Relaxed structures from a DFT study of interstitial H near the interface of orthorhombic Hf0.5Zr0.5O2(100) on amorphous SiO2

They can include metastable forms and reference structures, such as a clean host or a free molecule. Learned potentials proposed many of the starting structures, and made any amorphous part.

A periodic cell (HHf50O348Si74Zr50, net moment 1 μB), relaxed in HSE06:
523
Lattice="11.3553 11.343 0 -11.2586 11.343 0 0 0 25.8547" pbc="T T T"
O -1.612 7.978 0.023
O -1.564 19.322 0.023
O -0.101 10.249 0.059
O -0.053 21.592 0.059
O 2.887 5.996 0.163
O -6.346 7.645 0.243
O 4.96 7.645 0.242
O -4.511 12.406 0.183
O 6.795 12.405 0.184
O 2.935 17.34 0.162
O 0.353 6.779 0.323
O -4.033 8.845 0.262
O 7.273 8.845 0.261
O -1.942 13.229 0.287
O 9.364 13.228 0.287
O 0.402 18.123 0.322
O -8.851 10.92 0.381
O 2.455 10.919 0.381
O -6.353 15.478 0.412
O 4.954 15.478 0.412
Zr -2.188 4.121 0.961
Hf 1.1 4.971 0.962
Zr -8.844 13.173 0.963
Zr 2.462 13.173 0.963
Zr -2.139 15.465 0.96
Hf 1.148 16.316 0.962
Hf -7.744 9.293 1.065
Hf 3.563 9.293 1.065
Zr -0.01 8.588 1.211
Zr 0.039 19.931 1.211
Zr 4.651 5.839 1.307
Zr -4.47 10.688 1.289
Zr 6.837 10.687 1.29
Zr 4.699 17.181 1.307
Hf -3.077 7.394 1.409
Hf -0.796 11.944 1.444
Hf 10.512 11.944 1.444
Hf -5.343 14.125 1.371
Hf 5.964 14.125 1.371
Hf -3.028 18.738 1.408
O -2.514 10.748 1.757
O 8.793 10.748 1.757
O -7.015 12.961 1.791
O 4.291 12.961 1.791
O -0.394 3.71 1.851
O -4.714 6.205 1.878
O 1.862 8.459 1.893
O -0.345 15.054 1.85
O -4.665 17.549 1.879
O 1.911 19.802 1.892
O 2.018 3.406 2.448
O -5.987 10.091 2.411
O 5.319 10.091 2.411
O -3.569 14.671 2.438
O 2.066 14.749 2.449
O 7.738 14.67 2.438
O 0.931 1.091 2.464
O 0.979 12.434 2.464
O -2.418 5.611 2.594
O -1.401 7.93 2.568
O -2.369 16.955 2.594
O -1.353 19.274 2.569
O 3.202 5.587 2.66
O -7.151 7.919 2.667
O 4.156 7.919 2.667
O -0.277 10.23 2.697
O 3.25 16.93 2.659
O -0.229 21.574 2.697
O -4.783 12.368 2.754
O 6.524 12.367 2.754
O 0.707 6.155 2.938
O 0.755 17.499 2.937
O -3.818 8.697 2.962
O 7.488 8.699 2.961
O -8.291 10.749 3.033
O 3.016 10.749 3.033
O -5.964 15.395 3.005
O 5.343 15.395 3.005
O -1.513 1.631 3.108
O -1.464 12.975 3.108
Zr 0.257 2.85 3.623
Zr 2.423 7.329 3.622
Zr -6.666 11.855 3.62
Zr 4.64 11.855 3.621
Zr 0.306 14.194 3.623
Zr 2.471 18.672 3.622
Zr -4.247 5.12 3.659
Zr -2.039 9.697 3.73
Zr 9.268 9.697 3.73
Zr -4.198 16.463 3.659
Hf 3.431 4.082 4.023
Hf -0.999 6.302 4.023
Hf -5.654 8.596 3.968
Hf 5.653 8.596 3.968
Hf -10.048 10.884 3.988
Hf 1.258 10.884 3.988
Hf -3.307 13.16 4.027
Hf 8 13.159 4.027
Hf 3.479 15.425 4.023
Hf -0.95 17.646 4.023
O -0.954 4.25 4.528
O -5.467 6.542 4.479
O 5.84 6.542 4.478
O 1.263 8.801 4.509
O -3.194 11.11 4.535
O 8.113 11.11 4.535
O -7.741 13.34 4.47
O 3.566 13.341 4.471
O -0.906 15.593 4.527
O 1.312 20.144 4.509
O 0.518 1.286 5.03
O -6.233 10.35 5.031
O 5.073 10.35 5.031
O 0.566 12.63 5.03
O 2.762 5.821 5.121
O -1.728 8.098 5.059
O -3.953 14.909 5.062
O 7.354 14.908 5.062
O 2.81 17.164 5.121
O -1.679 19.442 5.059
O 1.688 3.554 5.235
O -2.826 5.83 5.225
O 1.737 14.898 5.235
O -2.778 17.173 5.225
O -7.348 8.084 5.27
O 3.958 8.084 5.27
O -0.582 10.381 5.277
O -5.053 12.642 5.348
O 6.254 12.642 5.349
O -0.534 21.725 5.277
O 0.197 6.542 5.715
O -4.328 8.832 5.666
O 6.979 8.832 5.666
O -8.82 11.1 5.713
O 2.487 11.101 5.713
O -6.562 15.616 5.712
O 4.745 15.616 5.713
O 0.246 17.885 5.715
O -2.075 13.379 5.754
O 9.232 13.379 5.755
Zr -2.194 4.088 6.303
Zr 4.58 6.35 6.286
Zr 0.082 8.636 6.274
Zr -4.446 10.893 6.291
Zr 6.861 10.893 6.291
Zr -8.945 13.148 6.287
Zr 2.362 13.148 6.287
Zr -2.145 15.431 6.303
Zr 4.628 17.693 6.286
Zr 0.13 19.979 6.274
Hf -3.181 7.435 6.593
Hf -7.651 9.688 6.615
Hf 3.655 9.688 6.615
Hf -0.889 11.983 6.613
Hf 10.418 11.983 6.613
Hf -3.132 18.778 6.593
Hf 1.368 5.143 6.659
Hf -5.396 14.231 6.667
Hf 5.91 14.231 6.667
Hf 1.417 16.486 6.659
O -4.877 6.255 7.114
O 1.926 8.582 7.137
O -4.829 17.598 7.114
O 1.975 19.926 7.137
O -0.358 4 7.174
O -2.626 10.857 7.183
O 8.681 10.857 7.183
O -7.122 13.107 7.193
O 4.185 13.107 7.194
O -0.31 15.343 7.174
O 0.829 1.146 7.593
O -1.41 7.97 7.641
O 0.878 12.489 7.593
O -1.362 19.313 7.641
O 3.149 5.676 7.69
O -5.898 10.25 7.652
O 5.409 10.25 7.652
O -3.629 14.792 7.72
O 7.678 14.792 7.72
O 3.197 17.019 7.69
O -2.531 5.704 7.843
O -0.27 10.23 7.829
O -2.482 17.047 7.843
O -0.222 21.574 7.829
O 1.99 3.409 7.939
O -7.033 7.997 7.871
O 4.274 7.997 7.87
O 2.038 14.752 7.94
O -4.736 12.52 7.988
O 6.571 12.52 7.989
O 0.763 6.29 8.337
O -3.782 8.591 8.319
O 7.525 8.592 8.319
O 0.811 17.633 8.337
O -1.529 1.777 8.42
O -8.233 10.842 8.369
O 3.074 10.842 8.368
O -1.481 13.121 8.42
O -6.009 15.325 8.418
O 5.297 15.325 8.418
Zr 0.182 2.898 8.95
Zr -4.363 5.236 8.913
Zr 2.505 7.447 8.88
Zr -2.079 9.753 8.885
Zr 9.228 9.753 8.885
Zr -4.314 16.578 8.913
Zr 2.553 18.79 8.881
Zr -6.512 11.997 8.963
Zr 4.795 11.998 8.963
Zr 0.23 14.241 8.95
Hf -10.081 10.837 9.146
Hf 1.226 10.837 9.146
Hf -1.091 6.435 9.18
Hf -1.043 17.778 9.18
Hf -5.597 8.723 9.288
Hf 5.71 8.723 9.287
Hf 3.429 4.053 9.35
Hf -3.321 13.286 9.353
Hf 7.986 13.287 9.353
Hf 3.477 15.396 9.351
O -5.595 6.631 9.685
O 5.713 6.631 9.684
O 1.221 8.786 9.655
O 1.269 20.129 9.655
O -0.983 4.374 9.827
O -0.934 15.717 9.828
O -2.993 11.298 9.977
O 8.314 11.298 9.977
O -7.712 13.329 9.997
O 3.595 13.33 9.997
O 0.65 1.232 10.099
O 0.698 12.576 10.099
O -1.697 8.174 10.229
O -6.13 10.487 10.242
O 5.176 10.487 10.243
O -1.649 19.517 10.229
O 2.739 5.845 10.252
O 2.787 17.188 10.253
O -2.885 5.991 10.399
O -0.583 10.396 10.363
O -3.947 15.069 10.409
O 7.359 15.069 10.409
O -2.837 17.334 10.399
O -0.535 21.739 10.363
O -7.407 8.22 10.547
O 3.9 8.22 10.546
O 1.614 3.56 10.627
O -5.053 12.817 10.635
O 6.253 12.817 10.635
O 1.663 14.903 10.627
O -4.275 8.982 10.937
O 7.032 8.982 10.937
O 0.017 6.575 11.008
O -6.587 15.671 11.045
O 4.719 15.672 11.046
O 0.065 17.919 11.008
O -2.138 2.235 11.14
O -9.03 10.865 11.117
O 2.277 10.865 11.117
O -2.09 13.578 11.14
Zr 4.462 6.425 11.443
Zr 0.132 8.685 11.444
Zr 4.51 17.769 11.444
Zr 0.18 20.028 11.444
Zr -2.259 4.299 11.493
Zr -9.078 12.911 11.512
Zr 2.229 12.911 11.512
Zr -2.21 15.642 11.493
Zr -4.565 10.986 11.684
Zr 6.741 10.986 11.684
Hf -1.275 11.773 11.664
Hf 10.031 11.773 11.664
Hf 1.235 5.284 11.849
Hf -3.069 7.581 11.83
Hf 1.283 16.627 11.85
Hf -3.021 18.924 11.829
O 6.389 6.407 12.149
Hf -5.349 14.411 12.109
Hf 5.958 14.412 12.109
O -4.918 6.408 12.15
O 1.82 8.265 12.287
Hf -7.954 9.523 12.315
Hf 3.353 9.523 12.312
O 1.868 19.608 12.288
O -0.439 4.011 12.515
O -0.391 15.354 12.516
O 0.273 1.504 12.595
O -2.852 11.151 12.595
O 8.454 11.151 12.596
O 0.322 12.847 12.596
O 3.007 5.84 12.826
O 3.055 17.184 12.826
O -1.414 8.208 12.878
O -0.346 10.353 12.942
O -1.366 19.551 12.878
O -0.299 21.696 12.942
O -2.524 5.83 12.987
O -7.796 12.355 12.97
O 3.511 12.357 12.97
O -2.476 17.173 12.987
O -6.142 10.419 13.081
O 5.165 10.42 13.08
O -5.181 12.635 13.136
O 6.126 12.636 13.136
O -6.685 7.768 13.176
O 4.622 7.768 13.174
O -3.804 15.182 13.225
O 7.502 15.183 13.226
O 1.892 3.294 13.271
O 1.941 14.638 13.272
Si 0.281 2.886 13.408
Si 0.329 14.229 13.409
O -4.013 8.317 13.521
O 7.293 8.317 13.52
Si -5.194 7.27 13.563
Si 6.113 7.27 13.563
O -6.729 14.782 13.568
O 4.578 14.784 13.569
O 0.804 5.869 13.768
Si -6.473 11.873 13.781
Si 4.834 11.874 13.781
O 0.852 17.213 13.769
Si -0.974 9.301 14.018
Si -0.927 20.645 14.018
Si -3.492 5.184 14.141
Si -3.443 16.527 14.14
O -8.598 9.879 14.179
O 2.71 9.879 14.177
Si 2.278 6.145 14.317
Si 2.326 17.489 14.318
Si 3.164 3.528 14.381
Si 3.213 14.873 14.382
O -4.814 6.055 14.608
O -4.766 17.398 14.607
O 0.306 8.747 14.815
O 0.352 20.091 14.816
O -0.272 2.684 14.861
O -0.224 14.026 14.862
O -2.104 9.61 15.133
O 9.201 9.61 15.132
O 2.896 4.909 15.165
O 2.529 7.461 15.191
Si 1.874 8.948 15.179
O 2.944 16.253 15.166
O 2.576 18.805 15.193
Si 1.921 20.293 15.181
O -6.505 12.028 15.408
O 4.802 12.028 15.408
O -2.619 5.007 15.484
O -8.395 13.717 15.478
O 2.914 13.719 15.48
O -2.57 16.35 15.483
O -10.907 11.646 15.987
O 0.402 11.646 15.989
Si -0.25 1.778 16.196
Si -0.203 13.12 16.197
Si -7.161 13.184 16.369
Si 4.148 13.184 16.37
O -1.792 7.364 16.458
O -6.2 14.495 16.541
O 5.111 14.495 16.543
O -1.746 18.708 16.458
Si -2.092 8.953 16.629
O -1.755 12.934 16.599
O 9.554 12.937 16.599
Si -2.047 20.296 16.628
Si -1.907 5.779 16.729
O 1.784 9.563 16.695
Si -1.859 17.123 16.729
O 1.829 20.908 16.697
O -0.513 5.022 17.058
O -0.466 16.365 17.059
Si 0.548 10.501 17.151
Si 0.591 21.846 17.151
O 0.539 2.648 17.305
O 0.584 13.989 17.307
O -3.77 14.41 17.341
O 7.54 14.408 17.347
O -3.514 9.154 17.431
O 7.788 9.154 17.43
O -0.853 9.689 17.391
O -0.81 21.034 17.391
Si -5.229 14.92 17.761
Si 6.08 14.92 17.764
O -7.592 12.746 17.875
O 3.716 12.747 17.875
Si -2.56 13.511 17.869
Si 8.752 13.511 17.872
Si -0.226 3.82 18.119
O -2.69 5.572 18.11
Si -0.181 15.162 18.12
O -2.644 16.916 18.109
O -5.176 16.496 18.155
O 6.133 16.495 18.158
O -10.465 11.337 18.509
O 0.854 11.331 18.511
O -1.568 3.099 18.708
O -3.156 12.275 18.7
O 8.161 12.273 18.704
O -1.525 14.442 18.706
Si -4.225 8.916 18.898
Si 7.077 8.915 18.897
Si -3.982 5.809 19.01
Si -3.936 17.152 19.008
O -5.713 14.088 19.055
O 5.595 14.087 19.057
O -5.837 9.06 19.192
O 5.465 9.06 19.192
O 0.662 4.332 19.338
O -3.999 7.38 19.295
O 7.303 7.38 19.294
Si -7.02 13.189 19.345
Si 4.288 13.188 19.346
O 0.706 15.672 19.341
O 1.287 6.891 19.695
O 1.337 18.23 19.694
O -3.508 9.951 19.91
O 7.793 9.95 19.91
Si 0.323 10.935 19.985
Si -2.8 11.394 20
Si 8.508 11.389 20.004
O 0.633 20.703 20.05
Si 0.371 22.276 19.986
O 0.573 9.361 20.059
O -1.23 11.223 20.126
O 10.076 11.208 20.141
O -6.571 11.873 20.14
O 4.735 11.872 20.14
O -3.853 5.062 20.428
Si 1.165 5.428 20.377
O -8.208 8.702 20.425
O 3.093 8.709 20.426
O -7.972 13.999 20.393
O 3.336 13.998 20.394
O -3.806 16.405 20.426
Si 1.212 16.769 20.378
Si 1.556 8.223 20.576
Si -6.605 8.789 20.617
Si 4.697 8.791 20.617
Si 1.609 19.564 20.573
O 2.632 5.085 20.923
O 2.678 16.426 20.925
O -10.255 11.753 21.151
O 1.05 11.754 21.152
O -6.184 15.687 21.239
O 5.123 15.689 21.239
O -3.27 12.214 21.283
O 8.036 12.209 21.286
Si 3.56 3.893 21.439
O -6.092 7.447 21.367
O 5.209 7.448 21.366
Si 3.609 15.235 21.44
O 0.192 5.519 21.673
O -6.24 9.939 21.702
O 5.065 9.939 21.702
Si -6.575 11.506 21.72
Si 4.731 11.506 21.72
Si -4.677 15.952 21.705
Si 6.63 15.952 21.706
O 0.239 16.864 21.674
O 1.061 7.94 22.096
O 1.109 19.285 22.092
O -4.028 14.594 22.262
O 7.279 14.592 22.262
O -7.994 11.758 22.39
O 3.312 11.759 22.39
Si -4.019 13 22.439
Si 7.287 12.998 22.44
O -5.513 12.401 22.541
O 5.793 12.402 22.542
Si -9.567 11.975 22.579
Si 1.739 11.976 22.579
O -4.796 5.762 22.842
Si 0.46 6.62 22.838
O -4.749 17.108 22.84
Si 0.508 17.967 22.837
Si -5.825 7.016 22.906
Si 5.48 7.017 22.905
O 3.343 3.654 23.031
O 3.393 14.996 23.032
H -2.089 9.634 23.099
O 1.38 2.106 23.17
O 1.428 13.45 23.171
O 4.107 6.673 23.667
O -0.895 6.761 23.698
O -10.073 10.901 23.691
O 1.234 10.902 23.692
O 4.156 18.017 23.666
O -0.847 18.108 23.698
O -5.12 8.21 23.765
O 6.185 8.212 23.764
O -3.179 12.742 23.801
O 8.127 12.739 23.802
O 1.63 6.222 23.86
O 1.678 17.569 23.858
Si 2.49 2.835 24.144
Si 2.538 14.178 24.144
Si 2.844 6.939 24.675
Si 2.892 18.283 24.674
O -7.961 13.074 24.981
O 3.346 13.073 24.982
O 2.686 8.465 25.174
O 2.735 19.809 25.174
Si -1.105 6.438 25.288
Si -5.415 8.672 25.267
Si 5.892 8.672 25.266
Si -10.162 11.087 25.277
Si 1.145 11.087 25.278
Si -3.325 13.246 25.301
Si 7.982 13.245 25.302
Si -1.057 17.784 25.287
O 1.862 3.57 25.502
O -0.617 4.797 25.546
O 1.91 14.914 25.503
O -0.569 16.142 25.545
O -6.084 10.096 25.649
O 5.222 10.096 25.65
O -3.81 14.746 25.662
O 7.496 14.745 25.662
O 0.592 1.208 25.797
O -2.654 5.893 25.837
O 0.64 12.551 25.797
O -2.606 17.238 25.836
